Relaxed structures from a DFT study of the reaction SiH2Cl2(g) → SiHCl2* + H* (dissociative adsorption) at the two atoms of one dimer (bare Si and bare Si) on clean Si0.25Ge0.75(001)-2×1, strained to the lattice of Si (−3.0%)

They can include metastable forms and reference structures, such as a clean host or a free molecule. Learned potentials proposed many of the starting structures, and made any amorphous part.

A slab (Cl2Ge83H34Si30), relaxed in r2SCAN+rVV10 with the first 64 atoms held:
149
Lattice="15.3748 0 0 0 15.3748 0 0 0 25" pbc="T T F"
H 1.922 0.773 6
H 5.766 0.773 6
H 9.609 0.773 6
H 13.453 0.773 6
H 1.922 3.07 6
H 5.766 3.07 6
H 9.609 3.07 6
H 13.453 3.07 6
H 1.922 4.617 6
H 9.609 4.617 6
H 13.453 4.617 6
H 5.766 4.654 6.033
H 1.922 6.914 6
H 5.766 6.877 6.033
H 9.609 6.914 6
H 13.453 6.914 6
H 1.922 8.461 6
H 5.766 8.461 6
H 9.609 8.461 6
H 13.453 8.498 6.033
H 13.453 10.72 6.033
H 1.922 10.758 6
H 5.766 10.758 6
H 9.609 10.758 6
H 1.922 12.342 6.033
H 5.766 12.342 6.033
H 9.609 12.305 6
H 13.453 12.305 6
H 1.922 14.564 6.033
H 5.766 14.564 6.033
H 9.609 14.601 6
H 13.453 14.601 6
Ge 1.922 1.922 7.026
Ge 5.766 1.922 7.026
Ge 9.609 1.922 7.026
Ge 13.453 1.922 7.026
Ge 1.922 5.766 7.026
Si 5.766 5.766 7.026
Ge 9.609 5.766 7.026
Ge 13.453 5.766 7.026
Ge 1.922 9.609 7.026
Ge 5.766 9.609 7.026
Ge 9.609 9.609 7.026
Si 13.453 9.609 7.026
Si 1.922 13.453 7.026
Si 5.766 13.453 7.026
Ge 9.609 13.453 7.026
Ge 13.453 13.453 7.026
Ge 0 1.922 8.456
Ge 3.844 1.922 8.456
Si 7.687 1.922 8.456
Ge 11.531 1.922 8.456
Ge 0 5.766 8.456
Si 3.844 5.766 8.456
Ge 7.687 5.766 8.456
Ge 11.531 5.766 8.456
Ge 0 9.609 8.456
Ge 3.844 9.609 8.456
Ge 7.687 9.609 8.456
Si 11.531 9.609 8.456
Ge 0 13.453 8.456
Ge 3.844 13.453 8.456
Si 7.687 13.453 8.456
Ge 11.531 13.453 8.456
Si 7.663 0.002 9.796
Si 11.557 11.508 9.813
Ge 3.866 0 9.909
Ge 11.609 -0.001 9.912
Si 15.354 0.002 9.869
Ge 7.611 3.818 9.879
Ge 11.53 3.842 9.906
Ge 15.295 3.847 9.9
Ge 3.86 3.879 9.872
Ge 0.031 7.685 9.907
Ge 3.877 7.657 9.887
Ge 7.687 7.683 9.899
Ge 11.598 7.707 9.872
Ge 3.833 11.53 9.901
Si 15.356 11.53 9.861
Ge 7.649 11.56 9.878
Ge 1.892 3.871 11.238
Si 1.874 11.51 11.205
Ge 9.652 11.526 11.206
Ge 9.573 15.329 11.187
Si 1.89 15.363 11.188
Ge 9.554 3.826 11.261
Si 1.962 7.722 11.257
Ge 9.655 7.701 11.267
Ge 13.432 11.535 11.294
Ge 5.832 0 11.359
Si 13.523 0.024 11.357
Ge 13.407 3.812 11.439
Ge 5.729 3.858 11.429
Ge 5.792 7.681 11.402
Ge 13.496 7.677 11.394
Ge 5.744 11.55 11.402
Ge 1.91 1.886 12.593
Si 1.925 9.634 12.565
Si 9.634 9.632 12.601
Ge 1.926 13.443 12.578
Si 9.581 13.437 12.589
Ge 9.572 1.864 12.652
Ge 1.925 5.816 12.675
Ge 9.621 5.753 12.694
Si 13.449 1.865 12.821
Ge 13.45 9.634 12.826
Ge 13.451 13.476 12.785
Ge 5.732 1.909 12.883
Ge 5.799 5.787 12.932
Ge 13.492 5.76 12.906
Ge 5.781 9.613 12.868
Ge 5.786 13.473 12.897
Ge 0.109 9.681 14.146
Ge 11.421 13.622 14.136
Si 3.715 1.796 14.167
Ge 11.485 1.778 14.187
Ge 0.025 2.026 14.187
Ge 3.726 9.536 14.168
Ge 11.437 9.483 14.19
Ge 7.838 9.735 14.171
Ge 0.055 13.275 14.207
Si 7.826 13.342 14.158
Si 3.755 13.653 14.165
Ge 7.718 2.012 14.311
Si 0.083 5.617 14.255
Ge 7.795 5.671 14.344
Ge 3.792 5.934 14.313
Ge 11.5 5.934 14.296
Si 0.95 7.626 14.921
Ge 2.863 3.836 15.031
Ge 2.865 11.628 14.996
Ge 10.528 11.563 15.003
Ge 0.969 15.348 15.024
Si 8.687 15.35 14.959
Ge 10.613 3.844 15.072
Si 8.723 7.724 15.095
Si 8.231 11.577 15.712
Ge 3.347 0.03 15.814
Si 10.992 7.746 15.812
Ge 0.494 3.826 15.857
Ge 3.178 7.776 15.875
Ge 0.517 11.469 15.871
Ge 10.964 15.365 15.862
Ge 8.259 3.816 15.966
H 5.851 8.93 16.672
H 8.102 7.978 16.91
Si 6.745 8.184 17.571
Cl 6.035 6.318 17.932
Cl 7.078 9.191 19.296

A slab (Cl2Ge83H34Si30), relaxed in r2SCAN+rVV10 with the first 64 atoms held:
149
Lattice="15.3748 0 0 0 15.3748 0 0 0 25" pbc="T T F"
H 1.922 0.773 6
H 5.766 0.773 6
H 9.609 0.773 6
H 13.453 0.773 6
H 1.922 3.07 6
H 5.766 3.07 6
H 9.609 3.07 6
H 13.453 3.07 6
H 1.922 4.617 6
H 9.609 4.617 6
H 13.453 4.617 6
H 5.766 4.654 6.033
H 1.922 6.914 6
H 5.766 6.877 6.033
H 9.609 6.914 6
H 13.453 6.914 6
H 1.922 8.461 6
H 5.766 8.461 6
H 9.609 8.461 6
H 13.453 8.498 6.033
H 13.453 10.72 6.033
H 1.922 10.758 6
H 5.766 10.758 6
H 9.609 10.758 6
H 1.922 12.342 6.033
H 5.766 12.342 6.033
H 9.609 12.305 6
H 13.453 12.305 6
H 1.922 14.564 6.033
H 5.766 14.564 6.033
H 9.609 14.601 6
H 13.453 14.601 6
Ge 1.922 1.922 7.026
Ge 5.766 1.922 7.026
Ge 9.609 1.922 7.026
Ge 13.453 1.922 7.026
Ge 1.922 5.766 7.026
Si 5.766 5.766 7.026
Ge 9.609 5.766 7.026
Ge 13.453 5.766 7.026
Ge 1.922 9.609 7.026
Ge 5.766 9.609 7.026
Ge 9.609 9.609 7.026
Si 13.453 9.609 7.026
Si 1.922 13.453 7.026
Si 5.766 13.453 7.026
Ge 9.609 13.453 7.026
Ge 13.453 13.453 7.026
Ge 0 1.922 8.456
Ge 3.844 1.922 8.456
Si 7.687 1.922 8.456
Ge 11.531 1.922 8.456
Ge 0 5.766 8.456
Si 3.844 5.766 8.456
Ge 7.687 5.766 8.456
Ge 11.531 5.766 8.456
Ge 0 9.609 8.456
Ge 3.844 9.609 8.456
Ge 7.687 9.609 8.456
Si 11.531 9.609 8.456
Ge 0 13.453 8.456
Ge 3.844 13.453 8.456
Si 7.687 13.453 8.456
Ge 11.531 13.453 8.456
Si 7.664 0.002 9.795
Si 11.563 11.508 9.814
Ge 3.866 0 9.908
Ge 11.61 0 9.912
Si 15.353 0.003 9.868
Ge 7.611 3.817 9.877
Ge 11.532 3.843 9.908
Ge 15.29 3.847 9.902
Ge 3.856 3.877 9.869
Ge 0.029 7.686 9.909
Ge 3.875 7.657 9.885
Ge 7.689 7.683 9.899
Ge 11.6 7.708 9.874
Ge 3.83 11.53 9.899
Si 15.356 11.529 9.865
Ge 7.651 11.56 9.876
Ge 1.889 3.865 11.236
Si 1.874 11.504 11.21
Ge 9.656 11.529 11.202
Ge 9.575 15.332 11.187
Si 1.889 15.362 11.188
Ge 9.555 3.827 11.26
Si 1.961 7.722 11.257
Ge 9.656 7.702 11.269
Ge 13.434 11.531 11.305
Ge 5.833 -0.001 11.356
Si 13.524 0.027 11.359
Ge 13.406 3.819 11.45
Ge 5.726 3.851 11.42
Ge 5.791 7.681 11.396
Ge 13.496 7.678 11.4
Ge 5.742 11.553 11.394
Ge 1.908 1.883 12.596
Si 1.933 9.629 12.575
Si 9.636 9.638 12.599
Ge 1.928 13.442 12.574
Si 9.584 13.439 12.586
Ge 9.569 1.866 12.653
Ge 1.919 5.812 12.665
Ge 9.621 5.752 12.696
Si 13.446 1.868 12.826
Ge 13.455 9.628 12.844
Ge 13.457 13.479 12.787
Ge 5.728 1.907 12.879
Ge 5.792 5.78 12.913
Ge 13.489 5.77 12.926
Ge 5.777 9.617 12.856
Ge 5.788 13.472 12.892
Ge 11.425 13.633 14.133
Si 3.716 1.783 14.169
Ge 11.479 1.786 14.19
Ge 0.023 2.03 14.194
Ge 3.741 9.52 14.177
Ge 11.431 9.486 14.2
Ge 0.122 9.673 14.164
Ge 7.828 9.754 14.154
Ge 0.063 13.278 14.207
Si 7.827 13.348 14.151
Si 3.757 13.643 14.159
Ge 7.711 2.015 14.31
Si 0.095 5.631 14.261
Ge 7.779 5.668 14.329
Ge 3.789 5.916 14.292
Ge 11.487 5.94 14.316
Si 0.99 7.627 14.948
Ge 2.866 3.824 15.03
Ge 2.881 11.614 14.996
Ge 10.522 11.574 14.986
Ge 0.973 15.352 15.026
Si 8.683 15.355 14.956
Ge 10.595 3.847 15.081
Si 8.677 7.73 15.062
Si 8.233 11.585 15.705
Ge 3.352 0.017 15.813
Si 10.93 7.755 15.817
Ge 0.499 3.832 15.858
Ge 3.236 7.752 15.886
Ge 0.536 11.474 15.873
Ge 10.958 15.37 15.862
Ge 8.234 3.823 15.964
H 7.673 8.092 16.703
Si 7.318 8.251 18.169
Cl 5.775 9.56 18.281
Cl 6.767 6.403 18.798
H 8.48 8.736 18.928

A slab (Cl2Ge83H34Si30), relaxed in r2SCAN+rVV10 with the first 64 atoms held:
149
Lattice="15.3748 0 0 0 15.3748 0 0 0 25" pbc="T T F"
H 1.922 0.773 6
H 5.766 0.773 6
H 9.609 0.773 6
H 13.453 0.773 6
H 1.922 3.07 6
H 5.766 3.07 6
H 9.609 3.07 6
H 13.453 3.07 6
H 1.922 4.617 6
H 9.609 4.617 6
H 13.453 4.617 6
H 5.766 4.654 6.033
H 1.922 6.914 6
H 5.766 6.877 6.033
H 9.609 6.914 6
H 13.453 6.914 6
H 1.922 8.461 6
H 5.766 8.461 6
H 9.609 8.461 6
H 13.453 8.498 6.033
H 13.453 10.72 6.033
H 1.922 10.758 6
H 5.766 10.758 6
H 9.609 10.758 6
H 1.922 12.342 6.033
H 5.766 12.342 6.033
H 9.609 12.305 6
H 13.453 12.305 6
H 1.922 14.564 6.033
H 5.766 14.564 6.033
H 9.609 14.601 6
H 13.453 14.601 6
Ge 1.922 1.922 7.026
Ge 5.766 1.922 7.026
Ge 9.609 1.922 7.026
Ge 13.453 1.922 7.026
Ge 1.922 5.766 7.026
Si 5.766 5.766 7.026
Ge 9.609 5.766 7.026
Ge 13.453 5.766 7.026
Ge 1.922 9.609 7.026
Ge 5.766 9.609 7.026
Ge 9.609 9.609 7.026
Si 13.453 9.609 7.026
Si 1.922 13.453 7.026
Si 5.766 13.453 7.026
Ge 9.609 13.453 7.026
Ge 13.453 13.453 7.026
Ge 0 1.922 8.456
Ge 3.844 1.922 8.456
Si 7.687 1.922 8.456
Ge 11.531 1.922 8.456
Ge 0 5.766 8.456
Si 3.844 5.766 8.456
Ge 7.687 5.766 8.456
Ge 11.531 5.766 8.456
Ge 0 9.609 8.456
Ge 3.844 9.609 8.456
Ge 7.687 9.609 8.456
Si 11.531 9.609 8.456
Ge 0 13.453 8.456
Ge 3.844 13.453 8.456
Si 7.687 13.453 8.456
Ge 11.531 13.453 8.456
Si 7.663 0.002 9.795
Si 11.557 11.506 9.817
Ge 3.865 0 9.908
Ge 11.609 0.001 9.912
Si 15.353 0.003 9.869
Ge 7.613 3.817 9.877
Ge 11.539 3.841 9.904
Ge 15.295 3.847 9.902
Ge 3.858 3.877 9.869
Ge 0.029 7.686 9.909
Ge 3.875 7.658 9.886
Ge 7.688 7.684 9.899
Ge 11.598 7.709 9.874
Ge 3.83 11.53 9.9
Si 15.354 11.529 9.864
Ge 7.649 11.56 9.878
Ge 1.893 3.868 11.238
Si 1.872 11.507 11.208
Ge 9.65 11.519 11.21
Ge 9.574 15.326 11.186
Si 1.888 15.362 11.188
Ge 9.562 3.815 11.251
Si 1.961 7.721 11.257
Ge 9.655 7.702 11.27
Ge 13.431 11.533 11.304
Ge 5.831 0 11.356
Si 13.522 0.027 11.359
Ge 13.411 3.819 11.446
Ge 5.728 3.853 11.419
Ge 5.791 7.683 11.398
Ge 13.494 7.682 11.399
Ge 5.742 11.552 11.398
Ge 1.907 1.884 12.594
Si 1.925 9.631 12.57
Si 9.623 9.629 12.617
Ge 1.926 13.443 12.577
Si 9.584 13.434 12.585
Ge 9.568 1.86 12.653
Ge 9.635 5.74 12.676
Ge 1.926 5.814 12.672
Si 13.447 1.869 12.824
Ge 13.449 9.632 12.843
Ge 13.452 13.479 12.787
Ge 5.727 1.909 12.878
Ge 5.794 5.782 12.914
Ge 13.496 5.77 12.918
Ge 5.778 9.617 12.864
Ge 5.785 13.474 12.893
Si 7.827 13.352 14.148
Ge 11.42 13.628 14.137
Si 3.714 1.79 14.166
Ge 11.48 1.785 14.188
Ge 0.023 2.034 14.192
Ge 3.732 9.53 14.169
Ge 11.427 9.493 14.204
Ge 0.116 9.679 14.162
Ge 7.819 9.758 14.189
Ge 0.058 13.282 14.207
Si 3.755 13.649 14.163
Ge 7.708 2.017 14.31
Si 0.096 5.636 14.263
Ge 7.801 5.669 14.297
Ge 3.798 5.927 14.304
Ge 11.494 5.941 14.302
Si 0.988 7.636 14.947
Ge 2.864 3.832 15.028
Ge 2.87 11.622 14.996
Ge 10.514 11.576 15.007
Ge 0.971 15.356 15.025
Si 8.685 15.359 14.955
Ge 10.606 3.85 15.074
Si 8.685 7.728 15.078
Si 8.219 11.604 15.724
Ge 3.35 0.025 15.814
Si 10.949 7.749 15.811
Ge 0.498 3.836 15.858
Ge 3.234 7.769 15.888
Ge 0.525 11.479 15.874
Ge 10.96 15.371 15.861
Ge 8.243 3.831 15.95
H 7.756 7.859 16.699
H 8.962 6.233 18.116
Si 7.912 7.259 18.099
Cl 6.096 6.465 18.521
Cl 8.368 8.811 19.313
